Relaxed surfaces of RhCd2 (P4/mmm)

Miller indices refer to the conventional cell with roughly a = 4.6 Å, c = 3.0 Å. A slab's termination, or an adsorbate's site, needn't be the most stable one. Unless it was free, the lattice is the bulk crystal's, which may come from another functional.

A (111) slab (8 Cd and 4 Rh atoms), relaxed in RPBE:
12
Lattice="5.5753 0 0 1.708 5.3073 0 0 0 21.1259" pbc="T T F"
Cd 4.749 1.306 7.151
Cd 2.698 4.121 7.151
Rh 5.487 3.998 7.361
Rh 3.9 2.842 9.367
Cd 2.992 0.217 9.474
Cd 1.123 2.782 9.474
Cd 4.903 1.61 11.652
Cd 3.034 4.174 11.652
Rh 2.126 1.549 11.759
Rh 0.54 0.393 13.765
Cd 3.329 0.271 13.975
Cd 1.278 3.086 13.975

A (111) slab with OH added as an adsorbate (8 Cd, 1 H, 1 O and 4 Rh atoms), relaxed in RPBE with the first 6 atoms held:
14
Lattice="5.5753 0 0 1.708 5.3073 0 0 0 21.1259" pbc="T T F"
Cd 4.749 1.306 5.901
Cd 2.698 4.121 5.901
Rh 5.487 3.998 6.111
Rh 3.9 2.842 8.117
Cd 2.992 0.217 8.224
Cd 1.123 2.782 8.224
Cd 4.919 1.635 10.446
Cd 2.977 4.208 10.377
Rh 2.111 1.565 10.486
Rh 0.528 0.289 12.613
Cd 3.339 0.262 12.619
Cd 1.41 2.886 12.796
O 2.212 4.338 14.373
H 1.486 4.606 14.96

A (111) slab with OH added as an adsorbate (8 Cd, 1 H, 1 O and 4 Rh atoms), relaxed in RPBE with the first 6 atoms held:
14
Lattice="5.5753 0 0 1.708 5.3073 0 0 0 21.1259" pbc="T T F"
Cd 4.749 1.306 5.901
Cd 2.698 4.121 5.901
Rh 5.487 3.998 6.111
Rh 3.9 2.842 8.117
Cd 2.992 0.217 8.224
Cd 1.123 2.782 8.224
Cd 4.902 1.59 10.401
Cd 3.017 4.178 10.402
Rh 2.113 1.54 10.51
Rh 0.474 0.345 12.548
Cd 3.221 0.411 12.762
Cd 1.375 2.94 12.761
O 6.48 4.722 14.227
H 6.868 5.003 15.073
